Relaxed structures from a DFT study of Mg on Ga's site in free-standing monolayer GaS

They can include metastable forms and reference structures, such as a clean host or a free molecule. Learned potentials proposed many of the starting structures, and made any amorphous part.

A slab (Ga71MgS72, charge -2, net moment 1 μB), relaxed in r2SCAN+rVV10:
144
Lattice="21.4627 0 0 -10.7314 18.5873 0 0 0 21" pbc="T T F"
S 0.005 2.067 8.104
S 7.154 2.068 8.122
S 10.736 2.066 8.112
S 14.318 2.068 8.124
S -1.784 5.158 8.146
S 1.793 5.158 8.146
S 5.368 5.159 8.118
S 8.945 5.167 8.109
S 12.527 5.166 8.109
S 16.104 5.158 8.12
S -3.57 8.263 8.113
S 0.005 8.259 8.115
S 3.58 8.263 8.112
S 7.159 8.26 8.114
S 10.736 8.263 8.119
S 14.313 8.26 8.115
S -5.361 11.362 8.111
S -1.786 11.363 8.111
S 1.796 11.362 8.111
S 5.37 11.361 8.111
S 8.953 11.367 8.117
S 12.518 11.366 8.118
S -7.153 14.462 8.148
S -3.573 14.459 8.117
S 0.004 14.458 8.112
S 3.582 14.458 8.117
S 7.162 14.462 8.15
S -8.939 17.558 8.1
S -5.367 17.562 8.141
S -1.783 17.557 8.108
S 1.792 17.556 8.108
S 5.376 17.562 8.142
S 8.947 17.557 8.1
S 3.566 2.057 8.176
S 17.906 2.056 8.177
S 10.736 14.479 8.179
Ga -1.74 3.08 9.233
Ga 1.749 3.079 9.233
Ga 5.361 3.097 9.21
Ga 8.952 3.107 9.191
Ga 12.52 3.107 9.192
Ga 16.111 3.097 9.211
Ga -3.573 6.196 9.197
Ga 0.004 6.197 9.206
Ga 3.583 6.196 9.196
Ga 7.155 6.193 9.187
Ga 10.736 6.186 9.188
Ga 14.318 6.192 9.188
Ga -5.364 9.3 9.188
Ga -1.776 9.301 9.192
Ga 1.785 9.301 9.191
Ga 5.373 9.3 9.188
Ga 8.942 9.305 9.191
Ga 12.529 9.304 9.191
Ga -7.153 12.387 9.197
Ga -3.575 12.394 9.187
Ga 0.005 12.385 9.189
Ga 3.584 12.394 9.187
Ga 7.162 12.387 9.197
Ga 10.735 12.405 9.208
Ga -8.932 15.546 9.233
Ga -5.356 15.499 9.208
Ga -1.786 15.498 9.19
Ga 1.796 15.497 9.191
Ga 5.364 15.499 9.209
Ga 8.94 15.546 9.233
Ga -7.191 18.557 9.23
Ga -3.571 18.584 9.195
Ga 0.004 18.585 9.182
Ga 3.58 18.583 9.196
Ga 7.2 18.556 9.231
Ga 0.004 -0.002 9.361
Ga 5.364 3.098 11.64
Ga 8.954 3.108 11.621
Ga 12.518 3.108 11.622
Ga 16.109 3.098 11.642
Ga -3.581 6.209 11.628
Ga 0.004 6.207 11.645
Ga 3.59 6.209 11.626
Ga 7.157 6.193 11.627
Ga 10.736 6.185 11.62
Ga 14.315 6.193 11.628
Ga -5.364 9.299 11.62
Ga -1.776 9.305 11.624
Ga 1.786 9.304 11.624
Ga 5.374 9.299 11.619
Ga 8.942 9.302 11.624
Ga 12.529 9.301 11.624
Ga -7.144 12.373 11.627
Ga -3.572 12.392 11.628
Ga 0.005 12.384 11.621
Ga 3.581 12.392 11.628
Ga 7.153 12.372 11.627
Ga 10.735 12.401 11.645
Ga -5.348 15.493 11.642
Ga -1.783 15.497 11.623
Ga 1.793 15.496 11.623
Ga 5.357 15.493 11.643
Ga -3.555 18.582 11.626
Ga 0.004 18.585 11.622
Ga 3.564 18.582 11.627
Ga -1.745 3.103 11.681
Ga 1.754 3.103 11.68
Ga -8.914 15.529 11.68
Ga 8.922 15.529 11.681
Ga -7.168 18.549 11.681
Ga 7.176 18.548 11.683
Mg 0.003 -0.001 11.997
S 3.583 2.066 12.71
S 7.167 2.067 12.703
S 10.736 2.064 12.697
S 14.304 2.067 12.704
S 17.889 2.065 12.712
S -1.804 5.207 12.711
S 1.814 5.207 12.709
S 5.374 5.171 12.708
S 8.947 5.168 12.702
S 12.524 5.168 12.703
S 16.098 5.171 12.71
S -3.576 8.276 12.702
S 0.005 8.277 12.711
S 3.586 8.275 12.702
S 7.158 8.259 12.696
S 10.735 8.259 12.693
S 14.313 8.259 12.697
S -5.352 11.351 12.705
S -1.784 11.365 12.703
S 1.793 11.364 12.702
S 5.36 11.35 12.705
S 8.945 11.354 12.711
S 12.526 11.354 12.71
S -7.122 14.419 12.706
S -3.557 14.45 12.707
S 3.565 14.449 12.708
S 7.131 14.418 12.705
S 0.004 14.454 12.699
S 10.736 14.458 12.71
S -5.314 17.556 12.712
S -1.769 17.555 12.705
S 1.777 17.554 12.706
S 5.322 17.555 12.714
S 0.005 2.246 12.895
S -8.782 17.468 12.898
S 8.789 17.467 12.9

A slab (Ga71MgS72, charge +1), relaxed in HSE06:
144
Lattice="21.5908 0 0 -10.7954 18.6982 0 0 0 21" pbc="T T F"
S 3.611 2.085 8.12
S 7.201 2.082 8.091
S 10.795 2.08 8.082
S 14.39 2.082 8.09
S 17.98 2.085 8.119
S 0 2.189 8.122
S -1.805 5.192 8.121
S 1.805 5.192 8.121
S 5.404 5.196 8.091
S 8.999 5.196 8.081
S 12.592 5.196 8.081
S 16.187 5.196 8.091
S -3.599 8.314 8.078
S 0 8.303 8.095
S 3.599 8.314 8.078
S 7.198 8.31 8.082
S 10.796 8.308 8.081
S 14.393 8.31 8.082
S -5.395 11.425 8.078
S -1.799 11.427 8.086
S 1.8 11.427 8.086
S 5.395 11.425 8.078
S 8.998 11.421 8.091
S 12.593 11.421 8.091
S -7.202 14.54 8.121
S -3.605 14.547 8.095
S 0 14.544 8.086
S 3.606 14.547 8.095
S 7.202 14.54 8.121
S 10.796 14.53 8.119
S -8.9 17.604 8.122
S 8.9 17.604 8.122
S -5.397 17.666 8.121
S -1.796 17.659 8.078
S 1.796 17.659 8.078
S 5.397 17.666 8.121
Ga 0 0 8.308
Ga 10.795 0.003 9.148
Ga 10.796 6.233 9.15
Ga 5.4 9.348 9.148
Ga 16.191 9.348 9.148
Ga 7.227 0.008 9.161
Ga 14.364 0.008 9.161
Ga 3.681 0.054 9.238
Ga 17.91 0.054 9.237
Ga 5.435 3.138 9.175
Ga 9.006 3.125 9.153
Ga 12.585 3.125 9.153
Ga 16.156 3.138 9.175
Ga 1.887 3.161 9.238
Ga 19.704 3.161 9.237
Ga 0 6.244 9.183
Ga 7.209 6.238 9.153
Ga 14.382 6.238 9.153
Ga 3.621 6.255 9.161
Ga 17.971 6.255 9.161
Ga 8.998 9.337 9.153
Ga 12.593 9.337 9.153
Ga -1.802 9.351 9.154
Ga 1.802 9.352 9.154
Ga 7.189 12.436 9.161
Ga 10.796 12.423 9.175
Ga 14.402 12.436 9.161
Ga -3.598 12.463 9.154
Ga 0 12.466 9.151
Ga 3.598 12.463 9.154
Ga 9.002 15.484 9.238
Ga 12.589 15.484 9.238
Ga -5.388 15.577 9.183
Ga -1.796 15.583 9.154
Ga 1.796 15.583 9.153
Ga 5.388 15.577 9.183
Ga 7.239 0.005 11.621
Ga 10.795 0.002 11.61
Ga 14.352 0.005 11.621
Ga 5.425 3.132 11.641
Ga 9.006 3.125 11.616
Ga 12.585 3.125 11.616
Ga 16.166 3.132 11.641
Ga 7.209 6.237 11.616
Ga 10.796 6.233 11.613
Ga 14.382 6.237 11.616
Ga 0 6.255 11.643
Ga 3.624 6.267 11.621
Ga 17.967 6.267 11.621
Ga -5.399 9.349 11.61
Ga 5.399 9.349 11.61
Ga 8.999 9.337 11.616
Ga 12.592 9.337 11.616
Ga -1.803 9.356 11.616
Ga 1.803 9.356 11.617
Ga 7.181 12.427 11.621
Ga 10.795 12.435 11.641
Ga 14.41 12.427 11.621
Ga -3.594 12.46 11.616
Ga 0 12.466 11.613
Ga 3.595 12.46 11.617
Ga -5.379 15.571 11.643
Ga -1.792 15.582 11.616
Ga 1.792 15.582 11.616
Ga 5.379 15.571 11.643
Ga 3.657 0.007 11.696
Ga 17.934 0.007 11.696
Ga 1.834 3.164 11.696
Ga 19.757 3.164 11.696
Ga 8.973 15.528 11.696
Ga 12.618 15.528 11.696
S 3.623 2.092 12.73
S 7.215 2.081 12.691
S 10.795 2.078 12.68
S 14.376 2.081 12.691
S 17.968 2.092 12.73
S 5.41 5.208 12.691
S 9.001 5.197 12.684
S 12.59 5.197 12.684
S 16.181 5.208 12.691
S -1.831 5.254 12.701
S 1.831 5.254 12.701
S -3.606 8.329 12.689
S 0 8.33 12.69
S 3.606 8.329 12.689
S 7.197 8.311 12.68
S 10.796 8.305 12.684
S 14.394 8.311 12.68
S -5.385 11.412 12.689
S -1.796 11.429 12.681
S 1.796 11.429 12.682
S 5.386 11.412 12.689
S 8.99 11.41 12.691
S 12.601 11.41 12.691
S -7.161 14.486 12.701
S -3.582 14.534 12.69
S 0 14.54 12.681
S 3.582 14.534 12.69
S 7.161 14.486 12.701
S 10.795 14.515 12.73
S -5.33 17.657 12.701
S -1.78 17.657 12.689
S 1.78 17.657 12.689
S 5.33 17.658 12.701
S 0 2.333 12.817
S -8.776 17.532 12.817
S 8.776 17.533 12.817
Mg 0 0 12.922

A slab (Ga71MgS72, net moment 1 μB), relaxed in HSE06:
144
Lattice="21.5908 0 0 -10.7954 18.6982 0 0 0 21" pbc="T T F"
S -3.598 8.312 8.149
S 3.599 8.312 8.149
S -5.396 11.426 8.15
S 5.396 11.426 8.149
S -1.797 17.658 8.149
S 1.798 17.658 8.149
S 0 2.123 8.209
S 3.595 2.076 8.191
S 7.195 2.079 8.159
S 10.796 2.079 8.151
S 14.396 2.079 8.159
S 17.996 2.076 8.19
S -1.801 5.195 8.175
S 1.801 5.195 8.175
S 5.398 5.192 8.159
S 8.997 5.194 8.151
S 12.595 5.194 8.15
S 16.193 5.192 8.159
S 0 8.307 8.162
S 7.198 8.31 8.151
S 10.796 8.31 8.151
S 14.393 8.31 8.152
S -1.799 11.427 8.154
S 1.799 11.427 8.153
S 8.999 11.427 8.159
S 12.593 11.427 8.159
S -7.196 14.541 8.175
S -3.601 14.545 8.162
S 0 14.543 8.153
S 3.602 14.545 8.161
S 7.197 14.541 8.174
S 10.796 14.547 8.19
S -8.957 17.637 8.209
S 8.958 17.637 8.208
S -5.395 17.66 8.175
S 5.396 17.66 8.174
Ga 0 0 9.091
Ga 7.209 0.002 9.226
Ga 10.796 0.001 9.215
Ga 14.382 0.002 9.225
Ga 5.406 3.121 9.238
Ga 8.998 3.119 9.219
Ga 12.593 3.119 9.219
Ga 16.186 3.121 9.237
Ga -3.606 6.242 9.226
Ga 0 6.236 9.242
Ga 3.607 6.242 9.226
Ga 7.2 6.233 9.219
Ga 10.796 6.233 9.216
Ga 14.391 6.233 9.219
Ga -5.398 9.349 9.216
Ga -1.801 9.35 9.221
Ga 1.802 9.35 9.221
Ga 5.399 9.349 9.215
Ga 8.998 9.347 9.219
Ga 12.594 9.347 9.219
Ga -7.192 12.454 9.226
Ga -3.599 12.463 9.221
Ga 0 12.466 9.219
Ga 3.599 12.463 9.22
Ga 7.193 12.454 9.226
Ga 10.796 12.457 9.237
Ga -5.394 15.58 9.242
Ga -1.797 15.583 9.221
Ga 1.798 15.583 9.22
Ga 5.395 15.58 9.241
Ga 3.636 0.012 9.281
Ga 17.956 0.012 9.28
Ga 1.828 3.142 9.281
Ga 19.763 3.142 9.281
Ga 8.988 15.544 9.281
Ga 12.603 15.544 9.281
Ga 7.222 0 11.687
Ga 10.796 0 11.677
Ga 14.37 0 11.686
Ga 5.403 3.119 11.7
Ga 8.999 3.119 11.681
Ga 12.593 3.119 11.68
Ga 16.189 3.119 11.7
Ga -1.807 3.157 11.742
Ga 1.808 3.157 11.742
Ga 0 6.246 11.705
Ga 7.201 6.233 11.681
Ga 10.796 6.233 11.678
Ga 14.391 6.233 11.681
Ga -3.61 6.254 11.687
Ga 3.61 6.254 11.687
Ga -5.398 9.349 11.677
Ga 5.398 9.349 11.677
Ga 8.998 9.346 11.681
Ga 12.594 9.346 11.681
Ga -1.801 9.354 11.683
Ga 1.802 9.354 11.682
Ga -7.184 12.444 11.687
Ga 7.185 12.445 11.686
Ga -3.596 12.461 11.683
Ga 0 12.465 11.68
Ga 3.596 12.461 11.682
Ga 10.796 12.46 11.7
Ga -8.965 15.554 11.741
Ga -5.386 15.575 11.705
Ga -1.794 15.582 11.682
Ga 1.794 15.582 11.682
Ga 5.387 15.575 11.704
Ga 8.965 15.555 11.741
Ga -7.157 18.685 11.742
Ga 7.158 18.685 11.741
Mg 0 0 12.135
S 10.796 2.078 12.743
S 8.999 5.196 12.746
S 12.592 5.196 12.746
S 7.198 8.31 12.744
S 10.796 8.307 12.746
S 14.394 8.31 12.744
S -1.796 11.428 12.748
S 1.797 11.428 12.747
S 0.001 14.54 12.747
S 3.611 2.084 12.78
S 7.208 2.079 12.753
S 14.384 2.079 12.752
S 17.981 2.084 12.779
S -1.822 5.247 12.772
S 1.823 5.247 12.773
S 5.404 5.203 12.753
S 16.187 5.203 12.752
S -3.604 8.325 12.752
S 0 8.328 12.753
S 3.605 8.325 12.752
S -5.388 11.414 12.752
S 5.388 11.414 12.751
S 8.992 11.417 12.752
S 12.599 11.417 12.753
S -7.163 14.497 12.772
S -3.583 14.534 12.753
S 3.584 14.534 12.752
S 7.163 14.497 12.771
S 10.795 14.529 12.779
S -5.34 17.653 12.772
S -1.783 17.657 12.752
S 1.784 17.657 12.751
S 5.341 17.653 12.771
S 0 2.263 12.851
S -8.835 17.567 12.85
S 8.835 17.566 12.851

A slab (Ga71MgS72, net moment 1 μB), relaxed in HSE06:
144
Lattice="21.5908 0 0 -10.7954 18.6982 0 0 0 21" pbc="T T F"
S 10.796 2.078 8.15
S 8.997 5.194 8.149
S 12.595 5.194 8.149
S -3.597 8.312 8.149
S 3.599 8.312 8.148
S 10.796 8.31 8.149
S -5.395 11.426 8.148
S 5.396 11.426 8.148
S -1.797 17.658 8.148
S 1.798 17.658 8.148
S 0.001 2.119 8.211
S 3.596 2.076 8.192
S 7.196 2.079 8.158
S 14.396 2.079 8.158
S 17.996 2.076 8.192
S -1.8 5.195 8.175
S 1.801 5.195 8.175
S 5.399 5.192 8.158
S 16.194 5.192 8.158
S 0.001 8.307 8.161
S 7.198 8.31 8.15
S 14.394 8.31 8.15
S -1.798 11.427 8.154
S 1.8 11.427 8.154
S 8.999 11.427 8.158
S 12.593 11.427 8.158
S -7.196 14.541 8.175
S -3.601 14.545 8.161
S 0.001 14.543 8.153
S 3.602 14.545 8.161
S 7.198 14.541 8.175
S 10.796 14.547 8.192
S -8.959 17.639 8.211
S 8.961 17.639 8.211
S -5.396 17.66 8.175
S 5.397 17.66 8.175
Ga 0.001 0 9.098
Ga 7.21 0.002 9.225
Ga 10.796 0 9.215
Ga 14.382 0.002 9.225
Ga 5.407 3.121 9.237
Ga 8.999 3.119 9.218
Ga 12.594 3.119 9.218
Ga 16.185 3.121 9.237
Ga -3.606 6.243 9.225
Ga 0.001 6.237 9.242
Ga 3.607 6.243 9.225
Ga 7.2 6.233 9.218
Ga 10.796 6.233 9.215
Ga 14.392 6.233 9.218
Ga -5.397 9.349 9.215
Ga -1.8 9.35 9.221
Ga 1.802 9.35 9.221
Ga 5.399 9.349 9.215
Ga 8.998 9.346 9.218
Ga 12.594 9.346 9.218
Ga -7.192 12.454 9.225
Ga -3.598 12.463 9.221
Ga 0.001 12.465 9.219
Ga 3.599 12.463 9.221
Ga 7.193 12.454 9.225
Ga 10.796 12.455 9.237
Ga -5.394 15.58 9.241
Ga -1.797 15.583 9.221
Ga 1.798 15.583 9.221
Ga 5.395 15.58 9.241
Ga 3.636 0.012 9.281
Ga 17.957 0.012 9.282
Ga 1.828 3.142 9.281
Ga 19.764 3.142 9.282
Ga 8.989 15.544 9.281
Ga 12.603 15.544 9.281
Ga 7.223 0 11.685
Ga 10.796 0 11.676
Ga 14.369 0 11.685
Ga 5.404 3.12 11.699
Ga 8.999 3.119 11.679
Ga 12.593 3.119 11.679
Ga 16.188 3.12 11.699
Ga -1.805 3.156 11.741
Ga 1.807 3.156 11.74
Ga 0.001 6.247 11.704
Ga 7.202 6.233 11.679
Ga 10.796 6.233 11.677
Ga 14.391 6.233 11.679
Ga -3.61 6.255 11.685
Ga 3.612 6.255 11.685
Ga -5.397 9.349 11.676
Ga 5.399 9.349 11.676
Ga 8.998 9.345 11.679
Ga 12.594 9.345 11.679
Ga -1.801 9.354 11.683
Ga 1.802 9.354 11.683
Ga -7.184 12.444 11.685
Ga 7.185 12.444 11.685
Ga -3.595 12.461 11.682
Ga 0.001 12.465 11.68
Ga 3.596 12.461 11.682
Ga 10.796 12.459 11.699
Ga -8.965 15.556 11.74
Ga -5.385 15.575 11.704
Ga -1.793 15.582 11.682
Ga 1.795 15.582 11.682
Ga 5.386 15.575 11.704
Ga 8.966 15.556 11.74
Ga -7.159 18.684 11.74
Ga 7.16 18.684 11.741
Mg 0.001 0 12.131
S 10.796 2.078 12.743
S 9 5.196 12.745
S 12.592 5.196 12.745
S 7.198 8.31 12.743
S 10.796 8.307 12.745
S 14.394 8.31 12.743
S -1.796 11.428 12.748
S 1.797 11.428 12.748
S 0.001 14.54 12.748
S 3.612 2.085 12.776
S 7.209 2.079 12.751
S 14.383 2.079 12.751
S 17.98 2.085 12.776
S -1.822 5.247 12.77
S 1.823 5.247 12.769
S 5.405 5.203 12.751
S 16.187 5.203 12.751
S -3.604 8.325 12.751
S 0.001 8.328 12.753
S 3.605 8.325 12.751
S -5.387 11.414 12.751
S 5.388 11.414 12.751
S 8.992 11.416 12.751
S 12.6 11.416 12.751
S -7.162 14.496 12.769
S -3.582 14.534 12.753
S 3.584 14.534 12.753
S 7.163 14.496 12.769
S 10.796 14.528 12.776
S -5.339 17.653 12.769
S -1.782 17.657 12.751
S 1.784 17.657 12.751
S 5.341 17.653 12.769
S 0.001 2.263 12.852
S -8.835 17.566 12.851
S 8.836 17.566 12.852

A slab (Ga71MgS72, charge -1), relaxed in HSE06:
144
Lattice="21.5908 0 0 -10.7954 18.6982 0 0 0 21" pbc="T T F"
S 0 2.079 8.098
S 7.19 2.079 8.121
S 10.795 2.079 8.117
S 14.401 2.079 8.121
S -1.799 5.187 8.144
S 1.799 5.188 8.144
S 5.395 5.187 8.121
S 8.995 5.194 8.115
S 12.596 5.194 8.115
S 16.196 5.187 8.121
S -3.598 8.311 8.112
S 0 8.309 8.119
S 3.598 8.311 8.112
S 7.198 8.31 8.117
S 10.796 8.311 8.115
S 14.393 8.31 8.117
S -5.397 11.428 8.112
S -1.799 11.427 8.116
S 1.799 11.427 8.116
S 5.398 11.428 8.112
S 9.001 11.433 8.12
S 12.59 11.433 8.12
S -7.203 14.547 8.143
S -3.6 14.544 8.119
S 0 14.544 8.116
S 3.6 14.544 8.119
S 7.203 14.547 8.143
S -8.997 17.66 8.099
S -5.404 17.663 8.143
S -1.8 17.659 8.112
S 1.8 17.659 8.112
S 5.404 17.663 8.143
S 8.997 17.66 8.099
S 3.581 2.068 8.172
S 18.01 2.068 8.172
S 10.795 14.564 8.172
Ga 7.194 0 9.186
Ga 14.397 0 9.186
Ga -1.75 3.093 9.221
Ga 1.75 3.093 9.22
Ga 5.384 3.109 9.2
Ga 8.99 3.114 9.181
Ga 12.601 3.114 9.181
Ga 16.207 3.109 9.2
Ga -3.596 6.231 9.186
Ga 0 6.229 9.198
Ga 3.596 6.231 9.187
Ga 7.191 6.229 9.181
Ga 10.795 6.233 9.179
Ga 14.4 6.229 9.181
Ga -1.799 9.347 9.181
Ga 1.799 9.347 9.181
Ga -5.395 9.351 9.177
Ga 5.395 9.351 9.177
Ga 8.997 9.356 9.181
Ga 12.594 9.356 9.181
Ga -7.198 12.469 9.186
Ga -3.601 12.467 9.181
Ga 0 12.466 9.179
Ga 3.601 12.467 9.181
Ga 7.198 12.469 9.186
Ga 10.795 12.482 9.199
Ga -8.992 15.636 9.22
Ga -5.401 15.584 9.198
Ga -1.801 15.584 9.181
Ga 1.802 15.584 9.181
Ga 5.401 15.584 9.198
Ga 8.992 15.636 9.22
Ga -7.241 18.668 9.22
Ga 0 18.695 9.177
Ga 7.242 18.668 9.22
Ga 0 0.001 9.353
Ga 8.992 3.115 11.642
Ga 12.599 3.115 11.642
Ga -3.603 6.245 11.644
Ga 3.603 6.245 11.644
Ga 7.193 6.23 11.642
Ga 10.796 6.233 11.639
Ga 14.398 6.23 11.642
Ga -5.395 9.351 11.638
Ga -1.8 9.351 11.643
Ga 1.8 9.351 11.643
Ga 5.395 9.351 11.638
Ga 8.997 9.354 11.642
Ga 12.594 9.354 11.642
Ga -7.189 12.457 11.643
Ga -3.598 12.465 11.642
Ga 0 12.466 11.64
Ga 3.598 12.465 11.643
Ga 7.189 12.457 11.643
Ga -1.798 15.582 11.643
Ga 1.798 15.582 11.643
Ga -3.587 18.696 11.643
Ga 0 18.695 11.638
Ga 3.587 18.696 11.644
Ga -1.754 3.117 11.694
Ga 1.754 3.117 11.693
Ga 5.386 3.11 11.657
Ga 16.205 3.11 11.657
Ga 0 6.239 11.659
Ga 10.795 12.48 11.657
Ga -8.973 15.621 11.693
Ga -5.393 15.579 11.659
Ga 5.393 15.579 11.659
Ga 8.973 15.621 11.693
Ga -7.219 18.659 11.693
Ga 7.219 18.659 11.693
Mg 0 0.002 12.014
S 3.596 2.077 12.717
S 7.202 2.078 12.713
S 10.796 2.077 12.702
S 14.389 2.078 12.713
S 17.995 2.076 12.717
S -1.819 5.235 12.717
S 1.819 5.235 12.717
S 5.4 5.199 12.714
S 8.998 5.195 12.705
S 12.593 5.195 12.705
S 16.191 5.199 12.714
S -3.603 8.323 12.71
S 0 8.327 12.714
S 3.603 8.323 12.71
S 7.197 8.311 12.702
S 10.796 8.309 12.705
S 14.394 8.311 12.702
S -5.39 11.418 12.71
S -1.797 11.429 12.706
S 1.797 11.428 12.706
S 5.39 11.417 12.71
S 8.994 11.422 12.713
S 12.597 11.423 12.713
S -7.172 14.507 12.717
S -3.585 14.536 12.713
S 0 14.541 12.706
S 3.585 14.535 12.714
S 7.172 14.507 12.717
S 10.795 14.546 12.717
S -5.353 17.656 12.717
S -1.787 17.658 12.71
S 1.787 17.657 12.71
S 5.353 17.656 12.717
S 0 2.261 12.902
S -8.839 17.569 12.9
S 8.839 17.569 12.9

A slab (Ga71MgS72, charge +1), relaxed in rev-vdW-DF2:
144
Lattice="21.6599 0 0 -10.83 18.7581 0 0 0 21" pbc="T T F"
S 3.623 2.092 8.137
S 7.225 2.088 8.111
S 10.83 2.086 8.1
S 14.435 2.088 8.11
S 18.037 2.091 8.137
S -1.811 5.208 8.139
S 1.811 5.208 8.141
S 5.421 5.212 8.111
S 9.027 5.212 8.1
S 12.633 5.212 8.099
S 16.239 5.213 8.11
S -3.61 8.34 8.096
S 0 8.328 8.114
S 3.61 8.34 8.096
S 7.221 8.336 8.1
S 10.83 8.334 8.099
S 14.439 8.336 8.099
S -5.412 11.461 8.096
S -1.805 11.463 8.103
S 1.805 11.463 8.104
S 5.412 11.461 8.096
S 9.026 11.456 8.109
S 12.634 11.457 8.11
S -7.225 14.586 8.139
S -3.617 14.594 8.114
S 0 14.589 8.103
S 3.617 14.593 8.113
S 7.225 14.586 8.14
S 10.83 14.575 8.137
S -5.415 17.722 8.14
S -1.802 17.714 8.096
S 1.802 17.714 8.096
S 5.414 17.722 8.139
S 8.922 17.657 8.147
S 0 2.202 8.154
S -8.922 17.657 8.154
Ga 0 0 8.392
Ga 7.251 0.007 9.206
Ga 10.83 0.002 9.192
Ga 14.409 0.007 9.205
Ga 5.451 3.147 9.22
Ga 9.036 3.134 9.198
Ga 12.624 3.134 9.198
Ga 16.208 3.147 9.219
Ga 0 6.263 9.228
Ga 3.632 6.275 9.206
Ga 7.232 6.257 9.198
Ga 10.83 6.252 9.195
Ga 14.428 6.258 9.198
Ga 18.029 6.275 9.205
Ga -1.807 9.381 9.198
Ga 1.808 9.381 9.198
Ga 5.417 9.378 9.192
Ga 9.027 9.366 9.197
Ga 12.634 9.366 9.197
Ga 16.243 9.378 9.192
Ga -3.609 12.502 9.198
Ga 0 12.505 9.196
Ga 3.61 12.502 9.198
Ga 7.211 12.474 9.205
Ga 10.829 12.462 9.219
Ga 14.449 12.475 9.205
Ga -5.407 15.626 9.228
Ga -1.802 15.633 9.198
Ga 1.802 15.632 9.198
Ga 5.405 15.626 9.228
Ga 3.696 0.058 9.287
Ga 17.966 0.056 9.285
Ga 1.898 3.171 9.288
Ga 19.762 3.172 9.287
Ga 9.032 15.531 9.286
Ga 12.629 15.528 9.287
Ga 3.672 0.011 11.743
Ga 7.263 0.004 11.664
Ga 10.83 0.002 11.653
Ga 14.397 0.005 11.663
Ga 17.99 0.009 11.741
Ga 5.443 3.142 11.685
Ga 9.036 3.135 11.659
Ga 12.624 3.135 11.659
Ga 16.217 3.142 11.683
Ga 1.845 3.174 11.743
Ga 19.815 3.174 11.742
Ga 0 6.274 11.687
Ga 3.636 6.288 11.664
Ga 7.233 6.257 11.659
Ga 10.83 6.252 11.656
Ga 14.427 6.257 11.658
Ga 18.025 6.287 11.663
Ga -1.808 9.386 11.659
Ga 1.809 9.386 11.659
Ga 5.417 9.378 11.653
Ga 9.028 9.366 11.658
Ga 12.633 9.365 11.658
Ga 16.243 9.378 11.653
Ga -3.605 12.498 11.659
Ga 0 12.505 11.655
Ga 3.606 12.499 11.659
Ga 7.203 12.465 11.663
Ga 10.83 12.473 11.684
Ga 14.458 12.466 11.663
Ga -5.397 15.621 11.687
Ga -1.797 15.631 11.659
Ga 1.797 15.631 11.659
Ga 5.396 15.621 11.686
Ga 9.003 15.575 11.742
Ga 12.657 15.572 11.743
S 10.83 2.084 12.75
S 7.22 8.337 12.749
S 14.44 8.337 12.75
S 3.637 2.1 12.808
S 7.239 2.087 12.76
S 14.421 2.087 12.76
S 18.022 2.099 12.804
S 5.427 5.225 12.76
S 9.03 5.213 12.754
S 12.63 5.213 12.754
S 16.233 5.225 12.759
S -1.838 5.271 12.772
S 1.838 5.272 12.771
S 10.83 8.331 12.753
S -3.618 8.356 12.758
S 0 8.356 12.759
S 3.618 8.356 12.758
S -5.402 11.447 12.758
S 5.403 11.447 12.758
S 9.018 11.445 12.76
S 12.642 11.445 12.759
S -1.802 11.465 12.751
S 1.802 11.465 12.751
S -7.183 14.529 12.772
S 7.184 14.53 12.769
S -3.594 14.58 12.759
S 0 14.586 12.751
S 3.593 14.58 12.759
S 10.829 14.558 12.805
S -5.345 17.714 12.771
S -1.784 17.713 12.758
S 1.785 17.713 12.758
S 5.346 17.714 12.77
Mg 0.001 -0.001 12.904
S 0 2.344 12.883
S -8.798 17.585 12.884
S 8.8 17.586 12.885
